Relaxed crystal structures

PdZrSe2S2 (P-3m1), relaxed in r2SCAN+rVV10:
{"group": "P-3m1", "cell": {"a": 3.676, "c": 11.452}, "sites": [["Pd", "1a", 0, 0, 0], ["Zr", "1b", 0, 0, 0.5], ["Se", "2d", "1/3", "2/3", 0.1156], ["S", "2d", "1/3", "2/3", 0.6262]]}

PdHfSe2S2 (P-3m1), relaxed in r2SCAN+rVV10:
{"group": "P-3m1", "cell": {"a": 3.651, "c": 11.567}, "sites": [["Pd", "1a", 0, 0, 0], ["Hf", "1b", 0, 0, 0.5], ["Se", "2d", "1/3", "2/3", 0.1157], ["S", "2d", "1/3", "2/3", 0.6236]]}

PdZr2Se2S4 (P-3m1), relaxed in r2SCAN+rVV10:
{"group": "P-3m1", "cell": {"a": 3.675, "c": 17.318}, "sites": [["Pd", "1a", 0, 0, 0], ["Zr", "2c", 0, 0, 0.3309], ["Se", "2d", "1/3", "2/3", 0.0765], ["S", "2d", "1/3", "2/3", 0.4142], ["S", "2d", "1/3", "2/3", 0.7526]]}

PdZrSe2S2 (R-3m), no spin, relaxed in r2SCAN+rVV10:
{"group": "R-3m", "cell": {"a": 3.675, "c": 35.089}, "sites": [["Pd", "3a", 0, 0, 0], ["Zr", "3b", 0, 0, 0.5], ["Se", "6c", 0, 0, 0.3711], ["S", "6c", 0, 0, 0.1256]]}

PdZrSe2S2 (R-3m), relaxed in r2SCAN+rVV10:
{"group": "R-3m", "cell": {"a": 3.678, "c": 35.079}, "sites": [["Pd", "3a", 0, 0, 0], ["Zr", "3b", 0, 0, 0.5], ["Se", "6c", 0, 0, 0.3711], ["S", "6c", 0, 0, 0.2078]]}

PdZr2Se2S4 (R-3m), relaxed in r2SCAN+rVV10:
{"group": "R-3m", "cell": {"a": 3.673, "c": 52.419}, "sites": [["Pd", "3a", 0, 0, 0], ["Zr", "6c", 0, 0, 0.4441], ["Se", "6c", 0, 0, 0.308], ["S", "6c", 0, 0, 0.0832], ["S", "6c", 0, 0, 0.195]]}

PdZr2Se2S4 (C2/m), relaxed in r2SCAN+rVV10:
{"group": "C2/m", "cell": {"a": 12.526, "b": 3.576, "c": 10.081, "beta": 120.01}, "sites": [["Pd", "2a", 0, 0, 0], ["Zr", "4i", 0.6818, 0, 0.3045], ["Se", "4i", 0.2242, 0, 0.1246], ["S", "4i", 0.0119, 0, 0.24], ["S", "4i", 0.3463, 0, 0.4516]]}
